Relaxed structures: P4/mbm Nb3Si2(110) on Im-3m Fe(110)

2 cells of Nb3Si2(110) on 12 of Fe(110), with [001] along [1-12]; the film is strained by +4.1% and +0.0% in the plane and −1.2% along its normal. The learned potential PET-MAD placed the film on the substrate, for up to three pairs of terminations. DFT then relaxed up to 6 Å on each side of the interface, with the rest of the substrate held and the rest of the film rigid, and the same atoms of each slab alone.

The interface (72 Fe, 36 Nb and 24 Si atoms), relaxed in r2SCAN+rVV10:
132
Lattice="0 6.9932 0 -9.8899 0 0 0 0 38.4" pbc="T T F"
Fe -9.066 1.165 6.905
Fe -6.593 1.165 6.905
Fe -4.121 1.165 6.905
Fe -1.648 1.165 6.905
Fe -7.417 3.497 6.905
Fe -4.945 3.497 6.905
Fe -2.473 3.497 6.905
Fe 0 3.497 6.905
Fe -8.242 5.828 6.905
Fe -5.769 5.828 6.905
Fe -3.297 5.828 6.905
Fe -0.824 5.828 6.905
Fe -7.417 0 8.924
Fe -4.945 0 8.924
Fe -2.473 0 8.924
Fe 0 0 8.924
Fe -8.242 2.331 8.924
Fe -5.769 2.331 8.924
Fe -3.297 2.331 8.924
Fe -0.824 2.331 8.924
Fe -9.066 4.662 8.924
Fe -6.593 4.662 8.924
Fe -4.121 4.662 8.924
Fe -1.648 4.662 8.924
Fe -9.066 1.165 10.943
Fe -6.593 1.165 10.943
Fe -4.121 1.165 10.943
Fe -1.648 1.165 10.943
Fe -7.417 3.497 10.943
Fe -4.945 3.497 10.943
Fe -2.473 3.497 10.943
Fe 0 3.497 10.943
Fe -8.242 5.828 10.943
Fe -5.769 5.828 10.943
Fe -3.297 5.828 10.943
Fe -0.824 5.828 10.943
Fe -4.943 0.011 12.938
Fe -9.077 4.645 12.94
Fe -7.418 0.01 12.955
Fe -2.478 0.001 12.952
Fe -8.247 2.327 12.973
Fe -5.78 2.327 12.971
Fe -3.307 2.335 12.963
Fe -0.824 2.328 12.962
Fe -6.598 4.65 12.951
Fe -4.123 4.665 12.96
Fe -1.651 4.657 12.954
Fe -0.005 6.989 12.966
Fe -8.263 5.785 14.899
Fe -5.752 5.875 14.914
Fe -9.082 1.153 15.015
Fe -6.607 1.186 15.021
Fe -4.154 1.161 14.98
Fe -1.663 1.165 14.951
Fe -7.434 3.464 15.001
Fe -4.954 3.499 14.986
Fe -2.474 3.495 14.961
Fe -0.01 3.484 14.979
Fe -3.298 5.823 14.961
Fe -0.84 5.822 14.97
Fe -6.407 4.764 16.805
Fe -7.627 6.843 16.838
Fe -2.572 0.102 16.935
Fe -0.8 2.269 17.029
Fe -3.406 2.357 16.959
Fe -1.579 4.606 17.008
Fe -9.04 4.656 17.012
Fe -3.983 4.713 17.039
Fe -0.173 6.907 17.069
Fe -5.036 6.971 17.13
Fe -8.308 2.287 17.181
Fe -5.789 2.396 17.193
Si -6.926 0.845 18.647
Si -7.352 4.029 18.62
Nb -2.228 2.534 19.114
Nb -2.261 5.962 19.094
Nb -9.604 0.781 19.473
Nb -9.787 4.164 19.519
Nb -4.726 4.195 19.479
Nb -4.527 0.81 19.593
Nb -7.162 5.955 20.438
Nb -7.157 2.463 20.55
Si -2.137 0.729 20.862
Si -2.281 4.26 20.895
Si -8.444 0.707 21.979
Si -5.886 0.705 21.996
Si -8.45 4.237 21.98
Si -5.887 4.239 21.983
Nb -3.934 2.476 22.084
Nb -0.507 2.484 22.078
Nb -3.924 5.982 22.085
Nb -0.515 5.972 22.074
Si -2.22 0.73 23.224
Si -2.216 4.227 23.233
Nb -7.168 2.476 23.631
Nb -7.17 5.97 23.617
Nb -9.638 0.729 24.365
Nb -4.692 0.73 24.368
Nb -9.638 4.226 24.365
Nb -4.692 4.226 24.368
Nb -2.22 2.478 25.108
Nb -2.22 5.975 25.108
Si -7.166 0.729 25.52
Si -7.166 4.226 25.52
Si -3.464 0.75 26.713
Si -0.973 0.712 26.712
Nb -8.874 2.476 26.711
Nb -5.454 2.48 26.714
Si -3.464 4.246 26.713
Si -0.973 4.208 26.712
Nb -8.874 5.972 26.711
Nb -5.454 5.977 26.714
Si -7.164 0.729 27.91
Si -7.164 4.225 27.91
Nb -2.218 2.478 28.288
Nb -2.218 5.974 28.288
Nb -9.64 0.728 29.056
Nb -4.687 0.729 29.056
Nb -9.64 4.225 29.056
Nb -4.687 4.226 29.056
Nb -7.161 2.476 29.828
Nb -7.161 5.973 29.828
Si -2.22 0.726 30.332
Si -2.22 4.222 30.332
Nb -4.031 2.475 31.1
Nb -0.406 2.474 31.101
Nb -4.031 5.972 31.1
Nb -0.406 5.97 31.101
Si -8.389 0.728 31.477
Si -5.939 0.728 31.483
Si -8.389 4.224 31.477
Si -5.939 4.224 31.483

The strained slab of P4/mbm Nb3Si2(110) alone (36 Nb and 24 Si atoms), relaxed in r2SCAN+rVV10:
60
Lattice="0 6.9932 0 -9.8899 0 0 0 0 25.92" pbc="T T F"
Si -7.194 0.718 6.503
Si -7.194 4.215 6.503
Nb -2.251 2.466 7.03
Nb -2.251 5.963 7.03
Nb -9.688 0.718 7.538
Nb -4.699 0.717 7.538
Nb -9.688 4.215 7.538
Nb -4.699 4.214 7.538
Nb -7.194 2.466 8.409
Nb -7.194 5.963 8.409
Si -2.249 0.718 8.751
Si -2.249 4.214 8.751
Si -8.47 0.718 9.919
Si -5.918 0.718 9.919
Si -8.47 4.215 9.919
Si -5.918 4.214 9.919
Nb -3.957 2.466 9.992
Nb -0.542 2.466 9.991
Nb -3.957 5.963 9.992
Nb -0.542 5.963 9.991
Si -2.25 0.718 11.131
Si -2.25 4.215 11.131
Nb -7.194 2.466 11.558
Nb -7.194 5.962 11.558
Nb -9.667 0.718 12.285
Nb -4.721 0.718 12.287
Nb -9.667 4.214 12.285
Nb -4.721 4.215 12.287
Nb -2.249 2.467 13.027
Nb -2.249 5.963 13.027
Si -7.196 0.717 13.44
Si -7.196 4.214 13.44
Si -3.494 0.738 14.633
Si -1.002 0.7 14.632
Nb -8.903 2.464 14.631
Nb -5.484 2.468 14.633
Si -3.494 4.235 14.633
Si -1.002 4.197 14.632
Nb -8.903 5.96 14.631
Nb -5.484 5.965 14.633
Si -7.194 0.717 15.829
Si -7.194 4.214 15.829
Nb -2.248 2.466 16.208
Nb -2.248 5.963 16.208
Nb -9.67 0.716 16.976
Nb -4.717 0.718 16.976
Nb -9.67 4.213 16.976
Nb -4.717 4.214 16.976
Nb -7.191 2.465 17.748
Nb -7.191 5.961 17.748
Si -2.249 0.714 18.252
Si -2.249 4.21 18.252
Nb -4.06 2.464 19.02
Nb -0.436 2.462 19.02
Nb -4.06 5.96 19.02
Nb -0.436 5.959 19.02
Si -8.419 0.716 19.397
Si -5.968 0.716 19.403
Si -8.419 4.213 19.397
Si -5.968 4.213 19.403

The interface (72 Fe, 36 Nb and 24 Si atoms), relaxed in r2SCAN+rVV10:
132
Lattice="0 6.9932 0 -9.8899 0 0 0 0 38.4" pbc="T T F"
Fe -9.066 1.165 6.723
Fe -6.593 1.165 6.723
Fe -4.121 1.165 6.723
Fe -1.648 1.165 6.723
Fe -7.417 3.497 6.723
Fe -4.945 3.497 6.723
Fe -2.473 3.497 6.723
Fe 0 3.497 6.723
Fe -8.242 5.828 6.723
Fe -5.769 5.828 6.723
Fe -3.297 5.828 6.723
Fe -0.824 5.828 6.723
Fe -7.417 0 8.742
Fe -4.945 0 8.742
Fe -2.473 0 8.742
Fe 0 0 8.742
Fe -8.242 2.331 8.742
Fe -5.769 2.331 8.742
Fe -3.297 2.331 8.742
Fe -0.824 2.331 8.742
Fe -9.066 4.662 8.742
Fe -6.593 4.662 8.742
Fe -4.121 4.662 8.742
Fe -1.648 4.662 8.742
Fe -9.066 1.165 10.76
Fe -6.593 1.165 10.76
Fe -4.121 1.165 10.76
Fe -1.648 1.165 10.76
Fe -7.417 3.497 10.76
Fe -4.945 3.497 10.76
Fe -2.473 3.497 10.76
Fe 0 3.497 10.76
Fe -8.242 5.828 10.76
Fe -5.769 5.828 10.76
Fe -3.297 5.828 10.76
Fe -0.824 5.828 10.76
Fe -9.888 0.004 12.771
Fe -2.473 0 12.762
Fe -8.247 2.325 12.783
Fe -5.77 2.332 12.787
Fe -3.294 2.343 12.774
Fe -0.824 2.339 12.77
Fe -4.126 4.648 12.774
Fe -9.062 4.666 12.783
Fe -6.595 4.652 12.771
Fe -1.65 4.659 12.786
Fe -7.421 6.986 12.77
Fe -4.947 6.991 12.762
Fe -1.65 1.172 14.738
Fe -5.771 5.816 14.74
Fe -9.085 1.147 14.807
Fe -6.617 1.154 14.787
Fe -4.116 1.195 14.755
Fe -7.417 3.485 14.79
Fe -4.937 3.5 14.842
Fe -2.485 3.488 14.841
Fe -0.005 3.502 14.79
Fe -8.226 5.84 14.805
Fe -3.307 5.791 14.755
Fe -0.805 5.833 14.788
Fe -4.927 0.004 16.633
Fe -2.493 6.981 16.628
Fe -8.338 2.33 16.795
Fe -5.853 2.284 16.823
Fe -0.956 2.291 16.767
Fe -8.978 4.658 16.787
Fe -6.469 4.692 16.767
Fe -1.574 4.696 16.824
Fe -7.402 0 16.918
Fe -0.025 6.981 16.921
Fe -3.404 2.262 17.002
Fe -4.023 4.72 17.009
Si -9.848 1.73 18.782
Si -7.342 1.689 18.797
Si -7.492 5.226 18.777
Si -0.105 5.263 18.793
Nb -2.008 0.029 19.022
Nb -5.442 6.919 19.023
Nb -5.443 3.497 19.075
Nb -2.008 3.461 19.075
Si -3.738 1.725 19.959
Si -3.713 5.228 19.96
Nb -8.668 3.476 20.424
Nb -8.671 6.973 20.439
Nb -6.19 1.725 21.19
Nb -1.255 1.724 21.186
Nb -6.197 5.229 21.186
Nb -1.26 5.228 21.188
Nb -3.726 3.476 21.938
Nb -3.727 6.973 21.939
Si -8.667 1.728 22.325
Si -8.675 5.224 22.324
Si -4.971 1.748 23.53
Si -2.479 1.71 23.529
Nb -6.961 3.478 23.531
Nb -0.491 3.474 23.528
Si -4.971 5.244 23.53
Si -2.479 5.206 23.529
Nb -6.961 6.975 23.531
Nb -0.491 6.97 23.528
Si -8.672 1.727 24.722
Si -8.672 5.224 24.722
Nb -3.724 3.475 25.136
Nb -3.724 6.971 25.136
Nb -6.2 1.727 25.875
Nb -1.254 1.728 25.877
Nb -6.2 5.224 25.875
Nb -1.254 5.224 25.877
Nb -8.674 3.476 26.599
Nb -8.674 6.972 26.599
Si -3.726 1.726 27.015
Si -3.726 5.223 27.015
Si -7.398 1.729 28.222
Si -0.054 1.727 28.227
Nb -5.43 3.476 28.178
Nb -2.024 3.475 28.185
Si -7.398 5.225 28.222
Si -0.054 5.223 28.227
Nb -5.43 6.973 28.178
Nb -2.024 6.971 28.185
Si -3.733 1.723 29.362
Si -3.733 5.22 29.362
Nb -8.665 3.474 29.738
Nb -8.665 6.971 29.738
Nb -6.152 1.726 30.573
Nb -1.318 1.723 30.573
Nb -6.152 5.223 30.573
Nb -1.318 5.219 30.573
Nb -3.731 3.472 31.1
Nb -3.731 6.969 31.1
Si -8.685 1.728 31.645
Si -8.685 5.225 31.645

The strained slab of P4/mbm Nb3Si2(110) alone (36 Nb and 24 Si atoms), relaxed in r2SCAN+rVV10:
60
Lattice="0 6.9932 0 -9.8899 0 0 0 0 25.92" pbc="T T F"
Si -9.868 1.725 6.5
Si -7.48 1.725 6.5
Si -9.868 5.221 6.5
Si -7.48 5.221 6.5
Nb -5.585 3.473 6.909
Nb -1.874 3.473 6.909
Nb -5.585 6.97 6.909
Nb -1.874 6.969 6.909
Si -3.729 1.725 7.611
Si -3.729 5.221 7.611
Nb -8.674 3.473 8.229
Nb -8.674 6.97 8.229
Nb -6.209 1.726 8.935
Nb -1.25 1.724 8.935
Nb -6.209 5.222 8.935
Nb -1.25 5.221 8.935
Nb -3.73 3.474 9.687
Nb -3.73 6.97 9.687
Si -8.675 1.725 10.088
Si -8.675 5.221 10.088
Si -4.975 1.745 11.289
Si -2.483 1.707 11.288
Nb -6.965 3.475 11.29
Nb -0.495 3.471 11.287
Si -4.975 5.241 11.289
Si -2.483 5.203 11.288
Nb -6.965 6.972 11.29
Nb -0.495 6.967 11.287
Si -8.676 1.724 12.481
Si -8.676 5.221 12.481
Nb -3.728 3.472 12.895
Nb -3.728 6.968 12.895
Nb -6.204 1.724 13.633
Nb -1.258 1.725 13.636
Nb -6.204 5.221 13.633
Nb -1.258 5.221 13.636
Nb -8.678 3.473 14.358
Nb -8.678 6.969 14.358
Si -3.73 1.723 14.773
Si -3.73 5.22 14.773
Nb -5.434 3.473 15.937
Nb -2.028 3.472 15.943
Nb -5.434 6.97 15.937
Nb -2.028 6.968 15.943
Si -7.402 1.726 15.98
Si -0.058 1.724 15.985
Si -7.402 5.222 15.98
Si -0.058 5.22 15.985
Si -3.737 1.72 17.12
Si -3.737 5.217 17.12
Nb -8.669 3.471 17.497
Nb -8.669 6.968 17.497
Nb -6.156 1.723 18.332
Nb -1.322 1.72 18.331
Nb -6.156 5.219 18.332
Nb -1.322 5.216 18.331
Nb -3.734 3.469 18.858
Nb -3.734 6.965 18.858
Si -8.689 1.725 19.403
Si -8.689 5.222 19.403

The interface (72 Fe, 36 Nb and 24 Si atoms), relaxed in r2SCAN+rVV10:
132
Lattice="0 6.9932 0 -9.8899 0 0 0 0 38.4" pbc="T T F"
Fe -9.066 1.165 6.557
Fe -6.593 1.165 6.557
Fe -4.121 1.165 6.557
Fe -1.648 1.165 6.557
Fe -7.417 3.497 6.557
Fe -4.945 3.497 6.557
Fe -2.473 3.497 6.557
Fe 0 3.497 6.557
Fe -8.242 5.828 6.557
Fe -5.769 5.828 6.557
Fe -3.297 5.828 6.557
Fe -0.824 5.828 6.557
Fe -7.417 0 8.576
Fe -4.945 0 8.576
Fe -2.473 0 8.576
Fe 0 0 8.576
Fe -8.242 2.331 8.576
Fe -5.769 2.331 8.576
Fe -3.297 2.331 8.576
Fe -0.824 2.331 8.576
Fe -9.066 4.662 8.576
Fe -6.593 4.662 8.576
Fe -4.121 4.662 8.576
Fe -1.648 4.662 8.576
Fe -9.066 1.165 10.595
Fe -6.593 1.165 10.595
Fe -4.121 1.165 10.595
Fe -1.648 1.165 10.595
Fe -7.417 3.497 10.595
Fe -4.945 3.497 10.595
Fe -2.473 3.497 10.595
Fe 0 3.497 10.595
Fe -8.242 5.828 10.595
Fe -5.769 5.828 10.595
Fe -3.297 5.828 10.595
Fe -0.824 5.828 10.595
Fe -7.406 0.004 12.583
Fe -4.92 0.017 12.626
Fe -8.252 2.328 12.583
Fe -5.751 2.344 12.595
Fe -0.847 2.314 12.627
Fe -9.076 4.652 12.586
Fe -6.581 4.673 12.586
Fe -4.11 4.671 12.627
Fe -1.657 4.654 12.627
Fe -0.016 6.98 12.596
Fe -2.472 0.003 12.652
Fe -3.295 2.328 12.651
Fe -7.411 3.491 14.537
Fe -8.242 5.835 14.537
Fe -9.099 1.137 14.564
Fe -6.555 1.194 14.564
Fe -4.932 3.489 14.624
Fe -0.04 3.454 14.608
Fe -0.832 5.835 14.624
Fe -5.724 5.87 14.607
Fe -2.486 3.468 14.681
Fe -3.28 5.856 14.682
Fe -4.104 1.161 14.763
Fe -1.659 1.17 14.765
Fe -7.389 0.064 16.442
Fe -8.263 2.268 16.44
Fe -9.034 4.637 16.44
Fe -6.612 4.689 16.444
Fe -4.068 4.639 16.632
Fe -1.693 4.683 16.631
Fe -5.737 2.42 16.71
Fe -0.023 6.904 16.714
Fe -3.279 2.347 16.89
Fe -2.479 6.975 16.885
Fe -0.821 2.392 17.018
Fe -4.936 6.934 17.009
Si -5.501 4.636 18.46
Si -0.253 4.682 18.45
Si -6.383 1.133 18.577
Si -9.256 1.191 18.583
Nb -7.823 3.312 18.579
Nb -7.816 6.006 18.579
Nb -2.865 4.656 19.258
Nb -2.849 1.16 19.46
Nb -5.237 2.8 20.192
Nb -0.44 2.861 20.235
Nb -5.267 6.465 20.226
Nb -0.473 6.507 20.204
Nb -7.801 1.16 20.884
Nb -7.783 4.656 21.004
Si -2.844 2.953 21.281
Si -2.866 6.36 21.281
Si -9.047 2.899 22.523
Si -6.537 2.889 22.509
Si -9.056 6.421 22.508
Si -6.546 6.418 22.524
Nb -4.535 1.156 22.571
Nb -1.175 1.164 22.578
Nb -4.571 4.652 22.583
Nb -1.141 4.662 22.587
Si -2.852 2.909 23.725
Si -2.852 6.406 23.725
Nb -7.801 1.16 24.139
Nb -7.801 4.657 24.139
Nb -5.325 2.909 24.877
Nb -0.381 2.909 24.879
Nb -5.325 6.406 24.877
Nb -0.381 6.406 24.879
Nb -2.853 1.161 25.619
Nb -2.853 4.658 25.619
Si -7.797 2.909 26.032
Si -7.797 6.405 26.032
Nb -9.501 1.161 27.164
Nb -6.064 1.162 27.19
Si -4.108 2.911 27.235
Si -1.629 2.908 27.207
Nb -9.501 4.657 27.164
Nb -6.064 4.659 27.19
Si -4.108 6.407 27.235
Si -1.629 6.405 27.207
Si -7.748 2.908 28.389
Si -7.748 6.404 28.389
Nb -2.887 1.16 28.819
Nb -2.887 4.656 28.819
Nb -0.349 2.906 29.478
Nb -0.349 6.403 29.478
Nb -5.293 2.908 29.593
Nb -5.293 6.404 29.593
Nb -7.771 1.158 30.207
Nb -7.771 4.655 30.207
Si -2.804 2.907 30.813
Si -2.804 6.404 30.813
Nb -0.919 1.159 31.557
Nb -0.919 4.655 31.557
Si -8.888 2.906 31.792
Si -8.888 6.402 31.792

The strained slab of P4/mbm Nb3Si2(110) alone (36 Nb and 24 Si atoms), relaxed in r2SCAN+rVV10:
60
Lattice="0 6.9932 0 -9.8899 0 0 0 0 26.88" pbc="T T F"
Nb -7.783 2.908 6.691
Nb -7.783 6.404 6.691
Si -9.639 1.159 6.893
Si -5.924 1.159 6.886
Si -9.639 4.656 6.893
Si -5.925 4.656 6.886
Nb -2.839 1.159 7.981
Nb -2.838 4.656 7.981
Nb -5.176 2.907 8.553
Nb -0.498 2.907 8.555
Nb -5.176 6.404 8.553
Nb -0.498 6.404 8.555
Nb -7.782 1.159 9.089
Nb -7.782 4.656 9.089
Si -2.836 2.907 9.726
Si -2.836 6.404 9.726
Si -9.014 2.907 10.811
Si -6.553 2.907 10.813
Si -9.014 6.404 10.811
Si -6.553 6.404 10.813
Nb -4.56 1.159 10.94
Nb -1.113 1.159 10.948
Nb -4.56 4.656 10.94
Nb -1.113 4.656 10.948
Si -2.841 2.908 12.071
Si -2.841 6.404 12.071
Nb -7.789 1.159 12.485
Nb -7.789 4.655 12.485
Nb -5.313 2.908 13.223
Nb -0.369 2.908 13.226
Nb -5.313 6.404 13.223
Nb -0.369 6.405 13.226
Nb -2.841 1.16 13.966
Nb -2.841 4.657 13.966
Si -7.785 2.907 14.378
Si -7.785 6.404 14.378
Nb -9.489 1.159 15.511
Nb -6.052 1.161 15.536
Nb -9.489 4.656 15.511
Nb -6.052 4.657 15.536
Si -4.096 2.909 15.581
Si -1.617 2.907 15.553
Si -4.096 6.406 15.581
Si -1.617 6.404 15.553
Si -7.737 2.906 16.736
Si -7.737 6.403 16.736
Nb -2.876 1.158 17.166
Nb -2.876 4.655 17.166
Nb -0.338 2.905 17.825
Nb -0.338 6.401 17.825
Nb -5.282 2.906 17.939
Nb -5.282 6.403 17.939
Nb -7.76 1.157 18.553
Nb -7.76 4.654 18.553
Si -2.792 2.906 19.159
Si -2.792 6.402 19.159
Nb -0.907 1.157 19.903
Nb -0.907 4.654 19.903
Si -8.876 2.904 20.138
Si -8.876 6.401 20.138
